Relaxed structures: Fm-3m K2S(110) on I-4 Cu2ZnSnS4(001)

3 cells of K2S(110) on 4 of Cu2ZnSnS4(001), with [001] along [110]; the film is strained by +3.6% and −2.3% in the plane and −0.1% along its normal. The learned potential PET-MAD placed the film on the substrate, for up to three pairs of terminations. DFT then relaxed up to 6 Å on each side of the interface, with the rest of the substrate held and the rest of the film rigid, and the same atoms of each slab alone.

The interface (40 Cu, 42 K, 101 S, 20 Sn and 20 Zn atoms), relaxed in r2SCAN+rVV10:
223
Lattice="5.3958 5.3958 0 -10.7916 10.7916 0 0 0 57.6" pbc="T T F"
Sn -2.011 4.812 6.888
Sn -7.406 10.207 6.888
Cu -0.123 2.827 7.807
Cu -5.519 8.223 7.807
S 1.45 4.235 8.006
S 3.944 6.588 8.007
S -3.946 9.631 8.006
S -1.452 11.983 8.007
S -4.053 4.078 8.107
S -1.204 6.821 8.089
S -9.449 9.474 8.107
S -6.6 12.217 8.089
Zn 2.673 2.724 9.178
Zn -2.723 8.12 9.178
Cu 0.039 0.103 9.278
Cu -0.026 5.345 9.34
Cu -5.357 5.498 9.278
Zn 2.616 7.963 9.262
Cu -5.422 10.74 9.34
Zn -2.779 13.358 9.262
S 4.023 4.155 10.623
S -1.373 9.551 10.623
S -1.45 4.073 10.693
S 1.371 6.588 10.713
S -3.949 6.685 10.678
S -6.846 9.469 10.693
S -4.024 11.984 10.713
S -9.345 12.081 10.678
Sn 0.007 2.693 12.02
Sn -5.389 8.089 12.02
Sn -0.009 8.102 12.003
Sn -5.405 13.498 12.003
Cu -2.689 5.389 12.062
Cu 2.738 5.356 12.056
Cu -8.085 10.785 12.062
Cu -2.658 10.752 12.056
S -3.968 4.091 13.454
S 1.427 4.091 13.454
S -1.427 6.701 13.454
S 3.968 6.701 13.454
S -9.364 9.486 13.454
S -3.968 9.486 13.454
S -6.823 12.097 13.454
S -1.428 12.097 13.454
Zn 0 0 14.754
Cu -2.698 2.698 14.754
Cu 2.698 2.698 14.754
Zn -5.396 5.396 14.754
Zn 0 5.396 14.754
Cu -8.094 8.094 14.754
Cu -2.698 8.094 14.754
Zn -5.396 10.792 14.754
S 1.305 1.428 16.053
S -1.305 3.968 16.053
S -4.091 6.823 16.053
S 1.305 6.823 16.053
S -6.701 9.364 16.053
S -1.305 9.364 16.053
S -4.091 12.219 16.053
S -6.701 14.76 16.053
Cu 0 2.698 17.446
Sn -2.698 5.396 17.446
Sn 2.698 5.396 17.446
Cu -5.396 8.094 17.446
Cu 0 8.094 17.446
Sn -8.094 10.792 17.446
Sn -2.698 10.792 17.446
Cu -5.396 13.489 17.446
S -1.27 1.393 18.838
S 1.27 4.003 18.838
S -6.666 6.789 18.838
S -1.27 6.789 18.838
S -4.125 9.399 18.838
S 1.27 9.399 18.838
S -6.666 12.184 18.838
S -4.125 14.795 18.838
Cu 0 0 20.138
Zn -2.698 2.698 20.138
Zn 2.698 2.698 20.138
Cu -5.396 5.396 20.138
Cu 0 5.396 20.138
Zn -8.094 8.094 20.138
Zn -2.698 8.094 20.138
Cu -5.396 10.792 20.138
S -1.393 4.125 21.438
S 4.003 4.125 21.438
S -4.003 6.666 21.438
S 1.393 6.666 21.438
S -6.789 9.521 21.438
S -1.393 9.521 21.438
S -9.399 12.062 21.438
S -4.003 12.062 21.438
Sn 0 2.698 22.83
Cu -2.698 5.396 22.83
Cu 2.698 5.396 22.83
Sn -5.396 8.094 22.83
Sn 0 8.094 22.83
Cu -8.094 10.792 22.83
Cu -2.698 10.792 22.83
Sn -5.396 13.489 22.83
S -3.968 4.091 24.223
S 1.427 4.091 24.223
S -1.427 6.701 24.223
S 3.968 6.701 24.223
S -9.364 9.486 24.223
S -3.968 9.486 24.223
S -6.823 12.097 24.223
S -1.428 12.097 24.223
Zn 0 0 25.522
Cu -2.698 2.698 25.522
Cu 2.698 2.698 25.522
Zn -5.396 5.396 25.522
Zn 0 5.396 25.522
Cu -8.094 8.094 25.522
Cu -2.698 8.094 25.522
Zn -5.396 10.792 25.522
S 1.305 1.428 26.822
S -1.305 3.968 26.822
S -4.091 6.823 26.822
S 1.305 6.823 26.822
S -6.701 9.364 26.822
S -1.305 9.364 26.822
S -4.091 12.219 26.822
S -6.701 14.76 26.822
Cu 0.001 2.701 28.208
Sn 2.701 5.399 28.219
Cu -0.134 7.951 28.245
Cu -5.37 8.109 28.197
Sn -2.716 10.758 28.215
Sn -8.004 10.887 28.176
Cu -5.391 13.498 28.2
Sn -2.691 5.41 28.269
S -6.709 6.84 29.528
S 1.098 9.422 29.508
S -4.176 14.956 29.488
S -1.324 1.465 29.586
S 1.275 3.996 29.587
S -4.097 9.345 29.616
S -6.6 12.201 29.692
S -1.286 6.727 29.806
Zn -8.156 8.286 30.735
Zn 2.394 8.146 30.847
Cu -0.151 10.794 30.898
Cu 0.153 0.212 30.96
Zn 2.734 2.975 31.042
Cu -5.146 10.835 31.008
Cu -0.003 5.242 31.09
Zn -2.796 8.114 31.152
Cu -7.778 10.942 31.505
S -1.433 3.779 32.217
S -6.527 9.263 32.201
S -3.893 12.284 32.224
S -4.107 6.524 32.311
S 1.507 6.581 32.324
S -6.442 14.821 32.279
S -1.347 9.434 32.431
S -9.263 12.305 32.383
Sn 4.012 6.482 32.87
Sn -1.467 12.005 32.875
Cu -3.07 4.811 33.37
K -9.224 9.514 34.075
K -6.427 12.195 34.274
K -0.286 3.98 35.009
K -3.877 7.561 35.107
S -0.728 0.885 35.214
S -7.005 7.194 35.239
K 1.683 6.88 35.347
K -1.004 9.634 35.405
S -3.396 4.472 35.555
S -6.46 12.211 37.615
K 1.204 1.908 37.652
K 3.914 4.531 37.677
K -5.974 9.098 37.67
K -3.353 11.805 37.701
S 0.852 5.13 37.808
S -2.743 8.736 37.84
K -2.199 5.667 37.979
K 0.463 8.328 37.988
S -0.07 0.616 40.364
K -0.511 3.771 40.362
S -3.667 4.214 40.364
K 2.168 6.452 40.362
K -4.108 7.368 40.362
S -7.264 7.811 40.364
K -1.429 10.049 40.362
K -7.705 10.965 40.362
K -5.027 13.646 40.362
K 1.268 1.955 42.962
K 3.986 4.67 42.962
S 0.83 5.113 42.964
K -2.329 5.553 42.962
K 0.388 8.267 42.962
S -2.768 8.71 42.964
K -5.926 9.15 42.962
K -3.209 11.864 42.962
S -6.365 12.307 42.964
S -0.07 0.616 45.565
K -0.511 3.771 45.563
S -3.667 4.214 45.565
K 2.168 6.452 45.563
K -4.108 7.368 45.563
S -7.264 7.811 45.565
K -1.429 10.049 45.563
K -7.705 10.965 45.563
K -5.027 13.646 45.563
K 1.284 1.969 48.107
K 3.974 4.657 48.102
K -2.314 5.566 48.107
K 0.377 8.254 48.102
K -5.911 9.164 48.107
K -3.22 11.851 48.102
S 0.827 5.113 48.233
S -2.77 8.71 48.233
S -6.367 12.307 48.233
S -0.068 0.608 50.541
S -3.665 4.205 50.541
S -7.262 7.802 50.541
K -0.619 3.653 50.739
K 2.279 6.558 50.744
K -4.216 7.25 50.739
K -1.318 10.155 50.744
K -7.813 10.847 50.739
K -4.915 13.752 50.744

The strained slab of Fm-3m K2S(110) alone (42 K and 21 S atoms), relaxed in r2SCAN+rVV10:
63
Lattice="5.3958 5.3958 0 -10.7916 10.7916 0 0 0 28.8" pbc="T T F"
K -0.625 3.657 6.639
K 2.274 6.558 6.62
K -4.218 7.25 6.639
K -1.325 10.156 6.617
K -7.813 10.852 6.628
K -4.916 13.755 6.626
S -0.072 0.612 6.831
S -3.673 4.203 6.834
S -7.266 7.804 6.83
S 0.827 5.116 9.139
S -2.77 8.712 9.139
S -6.366 12.311 9.132
K 1.292 1.976 9.256
K 3.968 4.659 9.267
K -2.308 5.575 9.258
K 0.374 8.255 9.275
K -5.907 9.174 9.255
K -3.221 11.849 9.265
S -0.07 0.622 11.803
K -0.511 3.776 11.801
S -3.667 4.219 11.803
K 2.168 6.457 11.801
K -4.108 7.374 11.801
S -7.264 7.816 11.803
K -1.429 10.055 11.801
K -7.705 10.971 11.801
K -5.027 13.652 11.801
K 1.268 1.961 14.401
K 3.986 4.676 14.402
S 0.83 5.118 14.403
K -2.329 5.558 14.401
K 0.389 8.273 14.402
S -2.768 8.716 14.403
K -5.926 9.155 14.401
K -3.209 11.87 14.402
S -6.365 12.313 14.403
S -0.07 0.622 17.004
K -0.511 3.776 17.002
S -3.667 4.219 17.004
K 2.168 6.457 17.002
K -4.108 7.374 17.002
S -7.264 7.816 17.004
K -1.429 10.055 17.002
K -7.705 10.971 17.002
K -5.027 13.652 17.002
K 1.284 1.975 19.546
K 3.974 4.662 19.541
K -2.314 5.572 19.546
K 0.377 8.259 19.541
K -5.911 9.169 19.546
K -3.22 11.856 19.541
S 0.827 5.118 19.673
S -2.77 8.716 19.673
S -6.367 12.313 19.673
S -0.068 0.613 21.98
S -3.665 4.211 21.98
S -7.262 7.808 21.98
K -0.619 3.658 22.178
K 2.279 6.563 22.183
K -4.216 7.255 22.178
K -1.318 10.161 22.183
K -7.813 10.852 22.178
K -4.915 13.758 22.183

The interface (40 Cu, 42 K, 101 S, 20 Sn and 20 Zn atoms), relaxed in r2SCAN+rVV10:
223
Lattice="5.3958 5.3958 0 -10.7916 10.7916 0 0 0 57.6" pbc="T T F"
Cu 2.668 2.717 7.011
Cu -2.728 8.113 7.011
Zn 0.033 10.752 7.183
Zn -5.362 16.148 7.183
S -1.291 3.99 7.571
S 1.276 6.786 7.566
S -6.687 9.386 7.571
S -4.12 12.182 7.566
S 1.306 1.464 7.966
S -4.09 6.859 7.966
S -1.312 9.31 7.962
S -6.708 14.706 7.962
Sn 2.458 5.595 9.149
Sn -2.937 10.991 9.149
Cu -0.228 2.874 9.184
Sn -2.445 5.202 9.158
Cu 0.237 7.917 9.18
Cu -5.623 8.27 9.184
Sn -7.841 10.598 9.158
Cu -5.159 13.313 9.18
S -1.304 1.371 10.555
S 1.247 4.002 10.552
S -6.7 6.767 10.555
S -1.238 6.794 10.558
S -4.149 9.398 10.552
S 1.303 9.428 10.551
S -6.633 12.189 10.558
S -4.093 14.824 10.551
Zn 2.698 2.699 11.832
Cu 5.391 5.397 11.844
Zn -2.698 8.095 11.832
Cu -0.005 10.793 11.844
Zn -2.701 2.701 11.861
Cu 0.001 5.392 11.875
Zn -8.097 8.097 11.861
Cu -5.395 10.788 11.875
S -1.393 4.125 13.151
S 4.003 4.125 13.151
S -4.003 6.666 13.151
S 1.393 6.666 13.151
S -6.789 9.521 13.151
S -1.393 9.521 13.151
S -9.399 12.062 13.151
S -4.003 12.062 13.151
Sn 0 2.698 14.544
Cu -2.698 5.396 14.544
Cu 2.698 5.396 14.544
Sn -5.396 8.094 14.544
Sn 0 8.094 14.544
Cu -8.094 10.792 14.544
Cu -2.698 10.792 14.544
Sn -5.396 13.489 14.544
S -3.968 4.091 15.936
S 1.427 4.091 15.936
S -1.427 6.701 15.936
S 3.968 6.701 15.936
S -9.364 9.486 15.936
S -3.968 9.486 15.936
S -6.823 12.097 15.936
S -1.428 12.097 15.936
Zn 0 0 17.236
Cu -2.698 2.698 17.236
Cu 2.698 2.698 17.236
Zn -5.396 5.396 17.236
Zn 0 5.396 17.236
Cu -8.094 8.094 17.236
Cu -2.698 8.094 17.236
Zn -5.396 10.792 17.236
S 1.305 1.428 18.536
S -1.305 3.968 18.536
S -4.091 6.823 18.536
S 1.305 6.823 18.536
S -6.701 9.364 18.536
S -1.305 9.364 18.536
S -4.091 12.219 18.536
S -6.701 14.76 18.536
Cu 0 2.698 19.928
Sn -2.698 5.396 19.928
Sn 2.698 5.396 19.928
Cu -5.396 8.094 19.928
Cu 0 8.094 19.928
Sn -8.094 10.792 19.928
Sn -2.698 10.792 19.928
Cu -5.396 13.489 19.928
S -1.27 1.393 21.321
S 1.27 4.003 21.321
S -6.666 6.789 21.321
S -1.27 6.789 21.321
S -4.125 9.399 21.321
S 1.27 9.399 21.321
S -6.666 12.184 21.321
S -4.125 14.795 21.321
Cu 0 0 22.621
Zn -2.698 2.698 22.621
Zn 2.698 2.698 22.621
Cu -5.396 5.396 22.621
Cu 0 5.396 22.621
Zn -8.094 8.094 22.621
Zn -2.698 8.094 22.621
Cu -5.396 10.792 22.621
S -1.393 4.125 23.92
S 4.003 4.125 23.92
S -4.003 6.666 23.92
S 1.393 6.666 23.92
S -6.789 9.521 23.92
S -1.393 9.521 23.92
S -9.399 12.062 23.92
S -4.003 12.062 23.92
Sn 0 2.698 25.313
Cu -2.698 5.396 25.313
Cu 2.698 5.396 25.313
Sn -5.396 8.094 25.313
Sn 0 8.094 25.313
Cu -8.094 10.792 25.313
Cu -2.698 10.792 25.313
Sn -5.396 13.489 25.313
S -3.968 4.091 26.705
S 1.427 4.091 26.705
S -1.427 6.701 26.705
S 3.968 6.701 26.705
S -9.364 9.486 26.705
S -3.968 9.486 26.705
S -6.823 12.097 26.705
S -1.428 12.097 26.705
Cu 2.696 2.695 27.929
Zn 0 0 27.99
Cu -2.695 2.702 28.017
Zn -5.395 5.398 28.043
Zn -0.006 5.403 28.008
Cu -8.093 8.094 28.017
Zn -5.392 10.784 28.006
Cu -2.696 8.096 28.065
S 1.269 1.514 29.203
S -6.671 14.676 29.2
S -1.339 4.017 29.314
S 1.31 6.817 29.311
S -6.707 9.377 29.314
S -4.061 12.177 29.309
S -4.149 6.868 29.38
S -1.253 9.335 29.38
Sn 2.775 5.341 30.576
Sn -8.175 10.852 30.578
Cu 0.078 2.864 30.687
Cu -5.481 13.326 30.678
Sn -2.769 5.395 30.754
Cu 0.023 7.984 30.837
Cu -5.419 8.22 30.847
Sn -2.626 10.813 30.758
S -4.323 14.93 31.845
S -1.083 1.26 31.854
S 1.53 3.922 32.138
S -6.924 12.267 32.138
Cu 0.04 5.412 32.244
S -6.764 6.904 32.206
S -1.48 6.879 32.224
S -3.907 9.32 32.228
S 1.365 9.301 32.197
Cu -5.439 10.772 32.239
Zn -2.451 2.513 33.117
Zn -2.933 13.717 33.119
K 4.082 4.146 34.394
K -9.466 12.114 34.399
K -2.476 5.271 35.021
K 0.173 7.906 35.029
K -5.559 8.371 35.035
K -2.908 10.98 35.021
S -1.988 2.073 35.208
S -8.778 8.796 35.206
S -5.388 5.44 35.623
S 2.708 2.742 37.305
K -0.402 3.242 37.599
K 2.234 5.866 37.601
S -0.872 6.34 37.613
S -4.502 9.942 37.616
K -7.606 10.406 37.598
K -4.972 13.041 37.602
K -3.985 6.824 37.868
K -1.386 9.457 37.877
K 1.368 1.411 40.23
S -1.788 1.854 40.232
K 4.046 4.092 40.23
K -2.23 5.008 40.23
S -5.386 5.451 40.232
K 0.449 7.689 40.23
K -5.827 8.605 40.23
S -8.983 9.048 40.232
K -3.148 11.286 40.23
S 2.708 2.753 42.833
K -0.45 3.193 42.831
K 2.267 5.908 42.831
S -0.889 6.35 42.833
K -4.047 6.79 42.831
K -1.33 9.505 42.831
S -4.486 9.947 42.833
K -7.645 10.387 42.831
K -4.927 13.102 42.831
K 1.368 1.411 45.431
S -1.788 1.854 45.433
K 4.046 4.092 45.431
K -2.23 5.008 45.431
S -5.386 5.451 45.433
K 0.449 7.689 45.431
K -5.827 8.605 45.431
S -8.983 9.048 45.433
K -3.148 11.286 45.431
K -0.435 3.207 47.975
K 2.256 5.894 47.97
K -4.032 6.804 47.975
K -1.342 9.491 47.97
K -7.63 10.401 47.975
K -4.939 13.088 47.97
S 2.706 2.753 48.102
S -0.891 6.35 48.102
S -4.489 9.947 48.102
S -1.786 1.845 50.41
S -5.384 5.443 50.41
S -8.981 9.04 50.41
K 1.26 1.293 50.607
K 4.157 4.198 50.612
K -2.337 4.89 50.607
K 0.56 7.795 50.612
K -5.934 8.487 50.607
K -3.037 11.393 50.612
